Relaxed point defects in Y2S3Ge3Br3 (P-31m)

Each is one defect in a periodic cell, named by the atoms that it adds and removes. Nearby atoms may have rearranged, and its site needn't be the most stable one. Unless it was free, the lattice is the bulk crystal's, which may come from another functional.

One interstitial Br atom (Br19Ge18S18Y12, charge -3), loosely relaxed in r2SCAN+rVV10:
67
Lattice="10.5478 6.0898 0 0 12.1795 0 0 0 14.3581" pbc="T T T"
Br 1.592 2.349 1.346
Br 7.68 5.818 1.355
Br 4.892 8.078 1.624
Br 1.227 9.933 1.575
Br 8.28 9.988 1.621
Br 4.676 12.044 1.57
Br 8.29 14.161 1.61
Br 4.758 3.83 1.692
Br 1.072 5.915 1.689
Y 0.053 7.981 3.227
Y 3.565 9.981 3.152
Y 3.555 14.002 3.235
Y 7.054 16.078 3.243
Y 0 3.764 3.285
Y 7.278 7.948 3.271
Br 9.982 7.012 3.411
S 5.914 5.975 4.589
S 2.422 7.931 4.557
S 5.797 9.947 4.565
S 2.521 11.954 4.565
S 9.498 12.128 4.65
S 5.935 14.004 4.596
S 9.386 16.053 4.636
S 2.292 3.735 4.72
S 8.755 9.174 5.234
Ge 5.906 6.13 6.824
Ge 2.317 8.227 6.78
Ge 5.823 10.222 6.81
Ge 2.002 12.57 6.75
Ge 5.799 14.113 6.837
Ge 2.376 4.116 6.937
Ge 9.377 12.038 6.901
Ge 9.383 16.085 6.884
Ge 9.587 7.977 6.961
Ge 4.766 4.061 7.522
Ge 8.245 6.002 7.538
Ge 1.194 6.215 7.543
Ge 4.682 8.198 7.515
Ge 1.215 10.296 7.474
Ge 4.413 12.178 7.503
Ge 8.171 14.09 7.575
Ge 8.151 9.988 7.694
Ge 0.614 3.16 8.339
S 1.214 10.155 9.748
S 4.744 4.043 9.767
S 8.294 6.119 9.789
S 1.355 6.151 9.799
S 4.713 8.095 9.766
S 4.755 12.188 9.757
S 8.216 14.183 9.825
S 1.226 1.721 9.975
S 8.098 10.37 10.012
Y 0.034 4.026 11.065
Y 0.061 8.108 11.122
Y 7.084 8.197 11.142
Y 3.554 10.174 11.097
Y 7.081 16.266 11.146
Y 3.573 14.204 11.176
Br 2.393 4.073 12.671
Br 5.899 6.118 12.655
Br 9.324 8.242 12.815
Br 2.312 8.286 12.776
Br 5.744 9.978 12.847
Br 2.588 12.163 12.841
Br 9.651 12.189 12.804
Br 5.862 14.358 12.825
Br 9.365 16.149 12.763

One interstitial Br atom (Br19Ge18S18Y12, charge +2, atomic moments summing to 0.7 μB), relaxed in r2SCAN+rVV10:
67
Lattice="10.5478 6.0898 0 0 12.1795 0 0 0 14.3581" pbc="T T T"
Br 8.248 14.279 1.546
Br 1.192 2.061 1.639
Br 4.72 3.951 1.551
Br 1.069 6.056 1.552
Br 8.128 6.093 1.61
Br 4.75 8.203 1.555
Br 1.222 10.071 1.599
Br 8.242 10.071 1.569
Br 4.604 12.164 1.564
Y 0.002 8.085 3.121
Y 3.536 10.13 3.147
Y 3.535 14.185 3.147
Y 7.01 16.219 3.123
Y 7.022 8.13 3.156
Y 10.526 10.152 3.155
S 2.395 4.131 4.512
S 5.737 6.075 4.496
S 2.404 7.992 4.494
S 9.363 16.206 4.516
S 9.34 8.166 4.609
S 5.895 10.214 4.568
S 2.394 12.158 4.584
S 9.299 12.186 4.566
S 5.906 14.138 4.563
Ge 2.402 4.103 6.705
Ge 5.696 6.052 6.697
Ge 2.436 7.904 6.696
Ge 9.314 16.083 6.713
Ge 9.203 8.361 6.814
Ge 5.832 10.139 6.779
Ge 2.595 12.081 6.788
Ge 9.402 12.238 6.774
Ge 5.872 14.249 6.769
Br 10.546 18.251 7.184
Ge 1.363 9.899 7.545
Ge 1.232 2.172 7.633
Ge 4.678 4.024 7.588
Ge 1.149 6.023 7.584
Ge 7.953 6.192 7.567
Ge 4.72 8.133 7.579
Ge 8.118 10.353 7.656
Ge 4.853 12.219 7.657
Ge 8.146 14.154 7.656
S 1.219 10.091 9.749
S 1.191 2.063 9.834
S 4.647 4.129 9.795
S 1.255 6.079 9.791
S 8.15 6.108 9.771
S 4.656 8.051 9.789
S 8.158 14.136 9.847
S 8.148 10.271 9.86
S 4.812 12.192 9.859
Y 3.539 2.048 11.231
Y 0.001 4.088 11.233
Y 7.016 4.082 11.213
Y 0.029 8.111 11.206
Y 7.015 8.137 11.21
Y 3.533 10.137 11.203
Br 2.423 12.174 12.745
Br 9.362 16.206 12.716
Br 2.302 3.986 12.809
Br 5.948 6.103 12.795
Br 2.312 8.196 12.79
Br 9.33 8.194 12.757
Br 5.805 10.066 12.802
Br 9.482 12.208 12.804
Br 5.83 14.314 12.804

Y in place of one Ge atom (Br18Ge17S18Y13, charge +1), loosely relaxed in r2SCAN+rVV10:
66
Lattice="10.5478 6.0898 0 0 12.1795 0 0 0 14.3581" pbc="T T T"
Br 8.216 6.114 1.492
Br 8.406 10.046 1.535
Br 8.416 14.327 1.536
Br 4.882 3.896 1.575
Br 1.154 6.077 1.592
Br 4.835 8.338 1.564
Br 4.64 12.193 1.61
Br 1.369 2.005 1.722
Br 1.353 10.178 1.714
Y 7.151 8.116 3.133
Y 7.205 16.281 3.149
Y 0.116 4.036 3.221
Y 0.13 8.123 3.214
Y 3.667 10.195 3.32
Y 3.702 14.224 3.305
S 5.905 6.096 4.5
S 6.122 10.193 4.495
S 6.149 14.216 4.497
S 2.447 4.07 4.617
S 2.459 8.125 4.602
S 9.472 8.074 4.554
S 9.453 12.176 4.576
S 9.535 16.306 4.562
S 3.174 12.237 5.236
Ge 5.789 6.051 6.734
Ge 5.876 10.035 6.708
Ge 5.975 14.241 6.719
Ge 2.232 3.758 6.844
Ge 9.433 8.051 6.802
Ge 2.151 8.213 6.842
Ge 9.411 12.083 6.817
Ge 9.52 16.179 6.81
Ge 4.71 12.17 6.985
Ge 1.273 1.443 7.448
Ge 4.616 3.998 7.413
Ge 8.162 6.022 7.375
Ge 4.557 8.092 7.397
Ge 1.349 10.617 7.444
Ge 1.22 5.973 7.495
Ge 8.201 10.054 7.507
Ge 8.29 14.18 7.518
S 3.994 12.251 9.195
S 4.659 4.181 9.685
S 8.196 6.111 9.747
S 4.65 8.1 9.678
S 1.006 2.074 9.82
S 1.242 6.101 9.78
S 1.014 10.182 9.819
S 8.15 10.198 9.769
S 8.179 14.187 9.781
Y 3.5 2.138 10.945
Y 3.524 10.155 10.921
Y 6.917 4.019 11.075
Y 0.006 8.032 11.122
Y 6.891 8.186 11.076
Y 10.504 10.281 11.128
Y 10.517 6.118 11.17
Br 5.734 10.167 12.637
Br 5.725 14.239 12.639
Br 2.246 3.885 12.736
Br 5.996 6.102 12.719
Br 2.285 8.37 12.716
Br 2.434 12.212 12.691
Br 9.266 8.173 12.782
Br 9.457 12.216 12.833
Br 9.288 16.234 12.773

Y in place of one Ge atom (Br18Ge17S18Y13, charge +3), loosely relaxed in r2SCAN+rVV10:
66
Lattice="10.5478 6.0898 0 0 12.1795 0 0 0 14.3581" pbc="T T T"
Br 8.203 6.119 1.486
Br 8.348 14.297 1.519
Br 4.813 3.882 1.567
Br 1.089 6.021 1.553
Br 4.72 8.231 1.637
Br 8.294 10.069 1.568
Br 4.543 12.09 1.703
Br 1.306 1.927 1.77
Br 1.327 10.109 1.758
Y 0.032 4.001 3.141
Y 7.088 8.082 3.095
Y 7.167 16.276 3.081
Y 0.04 8.062 3.156
Y 3.668 14.202 3.252
Y 3.58 10.074 3.369
S 2.485 4.182 4.468
S 5.87 6.057 4.531
S 6.05 10.182 4.508
S 6.116 14.163 4.452
S 9.488 16.258 4.547
S 2.39 7.921 4.59
S 9.478 7.991 4.557
S 9.429 12.118 4.591
S 2.977 12.337 5.497
Ge 2.801 4.049 6.614
Ge 6.223 6.045 6.721
Ge 9.342 8.291 6.74
Ge 5.686 9.931 6.683
Ge 6.028 14.179 6.652
Ge 2.379 7.475 6.769
Ge 9.163 12.153 6.783
Ge 9.661 16.12 6.758
Ge 4.719 12.144 7.01
Ge 4.713 7.844 7.516
Ge 1.479 9.597 7.49
Ge 5.046 4.052 7.55
Ge 8.526 6.059 7.575
Ge 7.959 10.141 7.556
Ge 8.279 14.281 7.609
Ge 0.877 3.132 7.704
Ge 0.844 5.706 7.779
Y 1.457 12.337 7.867
S 3.85 12.292 9.128
S 0.976 2.151 9.745
S 4.644 4.197 9.72
S 4.668 8.159 9.714
S 0.939 10.194 9.685
S 8.229 6.119 9.781
S 8.144 10.249 9.769
S 8.06 14.121 9.808
S 1.252 6.127 9.914
Y 3.377 10.141 11.047
Y 3.458 2.171 11.11
Y 6.997 4.109 11.188
Y 6.983 8.173 11.161
Y 10.434 14.257 11.204
Y 10.42 10.264 11.33
Br 2.341 12.257 12.54
Br 5.671 10.193 12.605
Br 5.742 14.228 12.633
Br 5.91 6.133 12.745
Br 2.226 8.289 12.736
Br 2.262 3.991 12.793
Br 9.248 8.244 12.8
Br 9.345 12.281 12.843
Br 9.271 16.218 12.777

Y in place of one Ge atom (Br18Ge17S18Y13, charge -1), loosely relaxed in r2SCAN+rVV10:
66
Lattice="10.5478 6.0898 0 0 12.1795 0 0 0 14.3581" pbc="T T T"
Br 4.535 12.191 1.47
Br 4.83 3.98 1.575
Br 1.077 6.114 1.572
Br 8.109 6.129 1.592
Br 4.798 8.274 1.61
Br 8.341 10.044 1.586
Br 8.32 14.34 1.599
Br 1.274 2.072 1.653
Br 1.24 10.159 1.68
Y 0.08 4.074 3.224
Y 7.102 4.101 3.234
Y 0.061 8.136 3.239
Y 3.62 14.22 3.207
Y 7.081 8.167 3.257
Y 3.578 10.207 3.253
S 2.492 4.206 4.495
S 2.451 8.035 4.527
S 5.934 6.116 4.622
S 9.464 8.111 4.561
S 5.912 10.163 4.613
S 9.401 12.186 4.577
S 5.978 14.219 4.575
S 9.469 16.299 4.584
S 2.79 12.25 4.841
Ge 2.258 4.051 6.73
Ge 2.204 8.115 6.767
Ge 9.338 8.131 6.813
Ge 9.232 12.101 6.82
Ge 5.478 14.078 6.776
Ge 9.178 16.039 6.808
Ge 5.797 6.154 6.87
Ge 5.561 10.379 6.863
Ge 3.71 12.248 7.015
Ge 1.276 1.873 7.27
Ge 1.038 10.183 7.385
Ge 4.623 4.082 7.518
Ge 8.184 6.038 7.495
Ge 1.032 6.063 7.54
Ge 4.577 8.214 7.535
Ge 7.988 10.095 7.509
Ge 7.886 14.066 7.504
Y 1.739 12.144 9.339
S 1.558 2.583 9.584
S 8.62 6.119 9.747
S 1.452 9.559 9.688
S 4.819 4.149 9.778
S 1.212 6.072 9.789
S 4.788 8.036 9.797
S 8.241 10.218 9.772
S 8.227 14.194 9.751
S 4.353 12.139 9.9
Y 7.176 8.104 11.049
Y 7.196 16.302 11.055
Y 0.021 4.085 11.17
Y 10.512 14.079 11.222
Y 3.736 2.178 11.276
Y 3.675 9.957 11.333
Br 2.003 12.181 12.347
Br 6.109 6.106 12.708
Br 9.412 8.169 12.73
Br 5.978 9.993 12.812
Br 6.003 14.383 12.804
Br 9.41 16.143 12.75
Br 2.291 3.948 12.872
Br 2.254 8.156 12.91
Br 9.476 12.102 12.865

Y in place of one Ge atom (Br18Ge17S18Y13, charge +2, atomic moments summing to 0.7 μB), loosely relaxed in r2SCAN+rVV10:
66
Lattice="10.5478 6.0898 0 0 12.1795 0 0 0 14.3581" pbc="T T T"
Br 8.185 6.122 1.481
Br 8.361 14.32 1.496
Br 4.739 3.953 1.609
Br 1.152 6.043 1.577
Br 4.801 8.286 1.594
Br 8.341 10.085 1.593
Br 1.323 10.163 1.731
Br 4.543 12.188 1.701
Br 1.314 1.986 1.763
Y 0.059 8.095 3.14
Y 7.148 8.1 3.134
Y 7.133 16.276 3.063
Y 0.068 4.047 3.194
Y 3.622 10.115 3.3
Y 3.631 14.263 3.32
S 5.868 6.082 4.497
S 2.446 7.98 4.505
S 6.069 10.221 4.472
S 6.104 14.19 4.457
S 9.463 16.287 4.511
S 9.526 8.012 4.588
S 9.401 12.178 4.559
S 2.375 4.073 4.672
S 3.012 12.323 5.495
Ge 5.965 5.961 6.712
Ge 2.429 7.783 6.713
Ge 5.805 9.991 6.665
Ge 6.042 14.203 6.671
Ge 9.487 16.086 6.726
Ge 9.273 8.055 6.793
Ge 9.431 12.042 6.783
Ge 2.456 3.743 6.877
Ge 4.763 12.161 6.986
Ge 1.29 9.758 7.41
Ge 4.797 3.954 7.531
Ge 8.266 5.92 7.548
Ge 4.736 7.959 7.474
Ge 8.08 10.089 7.501
Ge 1.219 5.831 7.602
Ge 8.313 14.095 7.554
Y 1.521 12.488 7.898
Ge 0.426 3.152 8.205
S 3.901 12.327 9.119
S 0.992 10.255 9.644
S 4.68 4.137 9.748
S 4.656 8.123 9.688
S 8.099 10.19 9.738
S 1.282 6.141 9.823
S 8.236 6.089 9.769
S 8.12 14.12 9.768
S 0.947 1.839 10.032
Y 3.443 10.167 10.993
Y 6.979 8.127 11.145
Y 10.5 14.235 11.113
Y 3.475 2.17 11.166
Y 7.035 4.06 11.167
Y 10.441 10.258 11.19
Br 5.717 10.191 12.573
Br 2.457 12.202 12.621
Br 5.916 6.081 12.731
Br 2.276 8.316 12.667
Br 5.781 14.214 12.662
Br 9.338 16.197 12.721
Br 2.245 4.023 12.764
Br 9.19 8.349 12.816
Br 9.442 12.272 12.788

Y in place of one S atom (Br18Ge18S17Y13, charge +1), relaxed in r2SCAN+rVV10:
66
Lattice="10.5478 6.0898 0 0 12.1795 0 0 0 14.3581" pbc="T T T"
Br 4.746 3.903 1.614
Br 1.168 6.078 1.619
Br 4.803 8.192 1.574
Br 8.398 9.965 1.58
Br 4.633 12.15 1.627
Br 8.36 14.363 1.573
Br 1.273 1.93 1.725
Br 1.23 10.204 1.707
Br 8.483 6.071 1.754
Y 0.032 8.022 3.244
Y 7.066 8.129 3.223
Y 3.696 10.095 3.239
Y 7.031 16.205 3.213
Y 0.075 4.115 3.253
Y 3.723 14.15 3.324
Y 0.333 12.162 3.652
S 5.891 6.079 4.555
S 2.338 8.235 4.617
S 5.997 10.177 4.556
S 9.37 12.153 4.606
S 6.049 14.132 4.587
S 2.36 3.862 4.659
S 9.415 8.15 4.662
S 9.398 16.187 4.667
Ge 2.004 12.141 6.059
Ge 5.97 6.14 6.819
Ge 5.824 10.233 6.829
Ge 2.43 4.025 6.921
Ge 2.372 8.103 6.88
Ge 9.408 12.184 6.88
Ge 5.866 14.196 6.86
Ge 9.503 8.179 6.985
Ge 9.484 16.232 6.982
Ge 4.386 12.243 7.231
Ge 4.749 8.16 7.538
Ge 1.339 10.21 7.537
Ge 1.359 1.931 7.592
Ge 4.801 4.113 7.551
Ge 1.213 6.057 7.57
Ge 8.294 6.132 7.589
Ge 8.186 10.175 7.593
Ge 8.219 14.226 7.625
S 4.405 12.195 9.509
S 1.084 1.921 9.837
S 4.695 4.122 9.788
S 1.273 6.099 9.804
S 8.235 6.093 9.819
S 4.683 8.076 9.774
S 8.16 10.248 9.823
S 1.105 10.268 9.778
S 8.164 14.111 9.851
Y 3.498 2.025 11.097
Y 0.026 4.064 11.142
Y 0.039 8.141 11.14
Y 3.507 10.187 11.078
Y 7.032 8.142 11.175
Y 7.038 16.23 11.189
Br 5.795 10.114 12.719
Br 5.791 14.272 12.736
Br 2.299 3.936 12.785
Br 6.048 6.099 12.845
Br 9.328 8.239 12.777
Br 2.308 8.282 12.777
Br 2.531 12.185 12.785
Br 9.559 12.197 12.786
Br 9.351 16.152 12.777

Y in place of one S atom (Br18Ge18S17Y13, charge +3), relaxed in r2SCAN+rVV10:
66
Lattice="10.5478 6.0898 0 0 12.1795 0 0 0 14.3581" pbc="T T T"
Br 4.805 4.015 1.528
Br 4.8 8.157 1.526
Br 8.353 9.956 1.548
Br 1.107 6.085 1.574
Br 8.349 14.385 1.552
Br 8.455 6.077 1.712
Br 4.433 12.172 1.724
Br 1.206 1.902 1.758
Br 1.208 10.264 1.766
Y 3.697 2.212 3.205
Y 7.039 8.142 3.206
Y 3.698 9.954 3.214
Y 10.546 10.255 3.226
Y 10.546 14.093 3.229
Y 7.04 16.205 3.207
Y 0.12 12.175 3.61
S 2.332 4.022 4.595
S 5.918 6.082 4.556
S 2.331 8.137 4.596
S 5.96 10.188 4.55
S 9.283 12.172 4.592
S 5.958 14.15 4.554
S 9.377 8.169 4.669
S 9.38 16.176 4.68
Ge 2.196 12.161 6.196
Ge 5.852 6.096 6.821
Ge 5.805 10.161 6.823
Ge 5.794 14.197 6.826
Ge 2.329 4.03 6.862
Ge 2.308 8.126 6.863
Ge 9.359 12.159 6.864
Ge 9.387 8.117 7.003
Ge 9.364 16.204 7.015
Ge 4.47 12.187 7.337
Ge 1.252 1.937 7.514
Ge 1.22 10.224 7.522
Ge 4.686 4.071 7.565
Ge 1.151 6.08 7.583
Ge 8.16 6.088 7.636
Ge 4.67 8.13 7.559
Ge 8.153 10.157 7.614
Ge 8.144 14.171 7.623
S 4.559 12.184 9.573
S 1.159 1.935 9.74
S 1.154 10.265 9.749
S 4.675 4.147 9.787
S 1.275 6.102 9.797
S 8.281 6.102 9.847
S 4.68 8.061 9.783
S 8.154 10.254 9.828
S 8.144 14.126 9.839
Y 0.027 4.052 11.144
Y 0.023 8.146 11.148
Y 3.522 10.171 11.119
Y 3.526 14.201 11.114
Y 7.026 4.065 11.207
Y 7.031 8.142 11.202
Br 5.809 10.12 12.743
Br 5.807 14.264 12.746
Br 2.295 3.917 12.782
Br 9.362 8.2 12.753
Br 2.288 8.28 12.789
Br 2.501 12.19 12.766
Br 9.543 12.185 12.757
Br 9.358 16.177 12.759
Br 6.017 6.105 12.851

Y in place of one S atom (Br18Ge18S17Y13, charge -1), loosely relaxed in r2SCAN+rVV10:
66
Lattice="10.5478 6.0898 0 0 12.1795 0 0 0 14.3581" pbc="T T T"
Br 4.811 3.893 1.581
Br 1.147 6.093 1.635
Br 4.868 8.203 1.578
Br 8.475 9.979 1.63
Br 8.411 14.336 1.624
Br 8.517 6.06 1.742
Br 4.571 12.157 1.657
Br 1.267 1.921 1.794
Br 1.261 10.219 1.78
Y 7.111 8.111 3.2
Y 7.047 16.209 3.197
Y 0.083 8.023 3.337
Y 0.137 4.139 3.356
Y 3.722 10.078 3.368
Y 3.706 14.186 3.418
Y 0.394 12.156 3.752
S 2.473 4.114 4.616
S 5.952 6.082 4.557
S 6.096 10.11 4.583
S 6.105 14.161 4.59
S 2.391 8.078 4.661
S 9.451 8.136 4.681
S 9.367 12.156 4.664
S 9.394 16.201 4.652
Ge 2.674 12.083 5.272
Ge 5.731 6.203 6.819
Ge 5.976 10.253 6.848
Ge 5.822 14.324 6.845
Ge 2.126 3.965 6.911
Ge 2.209 8.577 6.922
Ge 9.525 12.229 6.948
Ge 9.506 8.032 7.034
Ge 4.504 12.249 7.005
Ge 9.432 16.278 7.012
Ge 4.526 4.157 7.495
Ge 8.059 6.109 7.548
Ge 4.622 8.318 7.507
Ge 1.389 1.485 7.64
Ge 1.345 6.289 7.61
Ge 8.342 10.15 7.603
Ge 1.222 10.885 7.609
Ge 8.18 14.229 7.603
S 3.967 12.121 9.244
S 4.612 4.063 9.749
S 4.649 8.028 9.742
S 8.178 6.054 9.798
S 1.083 9.909 9.796
S 8.108 10.216 9.828
S 8.075 14.106 9.836
S 0.957 2.004 9.912
S 1.109 6.074 9.851
Y 3.362 1.987 11.011
Y 3.392 10.086 11.037
Y 6.931 4.03 11.138
Y 6.979 8.108 11.136
Y 10.503 10.14 11.196
Y 10.458 14.173 11.223
Br 5.724 10.093 12.657
Br 2.5 12.13 12.738
Br 5.68 14.223 12.656
Br 2.248 3.859 12.822
Br 5.937 6.081 12.8
Br 9.2 8.211 12.83
Br 2.231 8.251 12.836
Br 9.188 16.136 12.811
Br 9.444 12.139 12.887

Y in place of one S atom (Br18Ge18S17Y13, charge -3), loosely relaxed in r2SCAN+rVV10:
66
Lattice="10.5478 6.0898 0 0 12.1795 0 0 0 14.3581" pbc="T T T"
Br 4.912 4.051 1.607
Br 1.052 6.106 1.625
Br 8.319 9.975 1.614
Br 1.155 2.043 1.679
Br 8.329 6.071 1.733
Br 4.641 8.333 1.656
Br 4.557 12.233 1.661
Br 8.41 14.385 1.668
Br 1.236 10.233 1.758
Y 6.902 8.132 3.218
Y 3.618 2.169 3.297
Y 0.013 4.159 3.347
Y 0.103 8.063 3.394
Y 7.062 16.158 3.395
Y 3.618 10.329 3.526
Y 0.216 12.221 3.624
S 2.351 4.184 4.606
S 5.946 6.077 4.643
S 9.278 8.181 4.619
S 6.052 10.195 4.636
S 2.399 8.202 4.689
S 9.348 12.201 4.671
S 5.907 14.206 4.683
S 9.461 16.23 4.715
Ge 2.548 12.467 5.078
Ge 2.108 3.692 6.903
Ge 5.719 5.817 6.924
Ge 5.598 9.855 6.881
Ge 5.586 13.786 6.947
Ge 9.313 7.741 6.96
Ge 1.853 8.248 6.985
Ge 9.203 11.896 6.967
Ge 9.727 15.835 7.122
Ge 1.259 1.347 7.221
Ge 4.039 11.819 7.289
Ge 4.517 3.759 7.545
Ge 1.057 5.893 7.523
Ge 4.344 7.834 7.523
Ge 8.009 14.016 7.494
Ge 8.12 5.649 7.564
Ge 8.027 9.82 7.579
Ge 1.603 11.026 7.618
S 1.373 2.41 9.592
S 4.626 12.338 9.648
S 4.793 8.325 9.724
S 4.746 4.233 9.757
S 1.296 6.189 9.763
S 8.337 6.164 9.783
S 8.233 10.27 9.782
S 8.275 14.287 9.759
S 1.269 10.342 9.89
Y 0.125 8.259 11.041
Y 3.526 2.131 11.062
Y 0.111 4.135 11.087
Y 7.094 4.111 11.1
Y 7.084 8.182 11.092
Y 3.586 10.333 11.127
Br 9.388 8.279 12.725
Br 9.61 12.284 12.725
Br 2.33 4.036 12.837
Br 6.089 6.159 12.793
Br 2.343 8.359 12.802
Br 5.888 10.095 12.775
Br 2.559 12.33 12.839
Br 5.829 14.421 12.755
Br 9.342 16.166 12.78

Y in place of one S atom (Br18Ge18S17Y13, charge +2, atomic moments summing to 0.6 μB), loosely relaxed in r2SCAN+rVV10:
66
Lattice="10.5478 6.0898 0 0 12.1795 0 0 0 14.3581" pbc="T T T"
Br 4.771 3.927 1.591
Br 1.152 6.082 1.608
Br 4.826 8.171 1.552
Br 8.386 9.967 1.578
Br 4.634 12.154 1.583
Br 8.358 14.367 1.568
Br 1.249 1.946 1.692
Br 1.222 10.189 1.677
Br 8.51 6.072 1.758
Y 0.06 4.126 3.238
Y 0.024 8.019 3.236
Y 7.077 8.126 3.221
Y 3.701 10.077 3.169
Y 3.709 14.178 3.242
Y 7.046 16.215 3.202
Y 0.379 12.16 3.644
S 5.975 10.179 4.547
S 2.356 3.863 4.639
S 5.893 6.078 4.557
S 2.342 8.254 4.611
S 9.351 12.154 4.599
S 6.021 14.131 4.564
S 9.434 8.127 4.661
S 9.413 16.202 4.664
Ge 2.136 12.186 6.215
Ge 5.933 6.126 6.819
Ge 5.833 10.202 6.818
Ge 5.83 14.204 6.828
Ge 2.396 4.045 6.896
Ge 2.357 8.148 6.874
Ge 9.405 12.175 6.869
Ge 9.466 8.157 6.986
Ge 9.425 16.209 6.987
Ge 4.455 12.212 7.312
Ge 4.726 8.151 7.548
Ge 1.314 1.969 7.596
Ge 4.759 4.102 7.56
Ge 1.203 6.094 7.575
Ge 8.25 6.113 7.608
Ge 1.269 10.229 7.567
Ge 8.187 10.172 7.599
Ge 8.183 14.192 7.619
S 4.511 12.191 9.563
S 1.113 1.922 9.823
S 4.69 4.125 9.789
S 1.282 6.099 9.801
S 8.255 6.094 9.83
S 4.687 8.069 9.778
S 8.167 10.244 9.821
S 1.125 10.263 9.799
S 8.163 14.117 9.84
Y 3.52 10.173 11.107
Y 3.514 14.204 11.12
Y 0.028 4.063 11.158
Y 0.035 8.138 11.157
Y 7.037 8.138 11.189
Y 7.039 16.235 11.2
Br 5.811 10.115 12.73
Br 5.806 14.269 12.744
Br 2.305 3.933 12.79
Br 6.041 6.098 12.848
Br 9.346 8.223 12.774
Br 2.31 8.271 12.786
Br 2.52 12.184 12.779
Br 9.552 12.191 12.785
Br 9.356 16.16 12.774

Y in place of one S atom (Br18Ge18S17Y13, charge -2, atomic moments summing to 0.6 μB), loosely relaxed in r2SCAN+rVV10:
66
Lattice="10.5478 6.0898 0 0 12.1795 0 0 0 14.3581" pbc="T T T"
Br 4.896 4.063 1.573
Br 1.084 6.134 1.627
Br 4.659 8.353 1.635
Br 8.33 10.008 1.607
Br 1.171 2.064 1.681
Br 8.351 6.101 1.721
Br 4.553 12.257 1.657
Br 8.43 14.393 1.658
Br 1.246 10.259 1.761
Y 6.919 8.159 3.198
Y 3.627 2.205 3.292
Y 0.026 4.193 3.335
Y 7.062 16.192 3.329
Y 0.119 8.084 3.38
Y 3.638 10.324 3.492
Y 0.233 12.261 3.619
S 2.341 4.167 4.632
S 5.952 6.096 4.62
S 9.282 8.214 4.61
S 6.064 10.233 4.615
S 5.931 14.236 4.643
S 2.435 8.192 4.67
S 9.345 12.237 4.665
S 9.45 16.263 4.695
Ge 2.556 12.458 5.114
Ge 2.086 3.626 6.938
Ge 5.671 5.802 6.882
Ge 9.305 7.815 6.943
Ge 5.685 9.887 6.858
Ge 5.69 13.823 6.901
Ge 2.015 8.208 6.969
Ge 9.287 11.971 6.952
Ge 9.639 16.049 7.071
Ge 1.217 1.236 7.202
Ge 4.103 11.809 7.237
Ge 4.51 3.728 7.546
Ge 4.452 7.871 7.516
Ge 8.043 5.782 7.553
Ge 1.123 5.891 7.557
Ge 8.088 9.912 7.594
Ge 8.118 14.076 7.552
Ge 1.594 10.822 7.729
S 1.347 2.408 9.577
S 4.49 12.282 9.569
S 4.773 8.281 9.737
S 4.733 4.205 9.753
S 8.299 6.141 9.783
S 1.277 6.17 9.799
S 8.211 10.264 9.807
S 8.23 14.215 9.809
S 1.179 10.306 9.952
Y 3.487 2.115 11.057
Y 0.091 4.096 11.112
Y 7.064 4.088 11.123
Y 0.076 8.183 11.127
Y 7.068 8.162 11.119
Y 3.551 10.28 11.146
Br 9.374 8.231 12.734
Br 5.802 14.356 12.73
Br 2.318 4.002 12.844
Br 6.052 6.136 12.802
Br 2.324 8.328 12.831
Br 5.863 10.1 12.766
Br 9.575 12.225 12.78
Br 2.548 12.298 12.831
Br 9.31 16.149 12.804

Y in place of one S atom (Br18Ge18S17Y13, charge -4, atomic moments summing to 0.6 μB), loosely relaxed in r2SCAN+rVV10:
66
Lattice="10.5478 6.0898 0 0 12.1795 0 0 0 14.3581" pbc="T T T"
Br 4.87 4.023 1.618
Br 1.036 6.098 1.626
Br 8.323 9.981 1.628
Br 1.166 2.061 1.672
Br 8.299 6.076 1.702
Br 4.648 8.309 1.652
Br 1.225 10.208 1.724
Br 4.566 12.22 1.671
Br 8.382 14.363 1.655
Y 6.899 8.132 3.233
Y 3.615 2.129 3.344
Y 0.024 4.152 3.373
Y 0.083 8.067 3.382
Y 7.049 16.162 3.372
Y 3.595 10.307 3.519
Y 0.19 12.217 3.56
S 2.364 4.171 4.614
S 5.924 6.069 4.631
S 9.274 8.163 4.61
S 6.04 10.194 4.622
S 2.393 8.16 4.657
S 9.342 12.203 4.672
S 5.925 14.216 4.682
S 9.444 16.239 4.685
Ge 2.488 12.374 5.031
Ge 2.134 3.664 6.919
Ge 5.73 5.875 6.921
Ge 5.622 9.938 6.886
Ge 9.351 7.793 6.956
Ge 1.895 8.253 6.96
Ge 9.231 11.937 6.971
Ge 5.61 13.828 6.955
Ge 9.713 15.917 7.083
Ge 1.296 1.298 7.162
Ge 4.031 11.89 7.314
Ge 4.539 3.805 7.548
Ge 8.132 5.728 7.549
Ge 1.095 5.884 7.512
Ge 4.387 7.911 7.503
Ge 8.033 14.067 7.512
Ge 8.052 9.868 7.56
Ge 1.632 10.951 7.595
S 1.364 2.369 9.642
S 4.759 8.294 9.741
S 4.675 12.33 9.743
S 4.743 4.213 9.779
S 1.287 6.178 9.763
S 8.319 6.151 9.79
S 8.234 10.256 9.781
S 8.268 14.262 9.788
S 1.246 10.331 9.896
Y 0.131 8.246 11.039
Y 3.524 2.116 11.084
Y 0.117 4.123 11.078
Y 7.093 4.095 11.104
Y 7.071 8.182 11.077
Y 3.575 10.343 11.116
Br 9.363 8.289 12.734
Br 9.603 12.277 12.733
Br 6.088 6.155 12.789
Br 2.337 8.354 12.809
Br 5.872 10.063 12.792
Br 5.83 14.438 12.796
Br 9.348 16.164 12.786
Br 2.318 4.034 12.853
Br 2.55 12.314 12.868
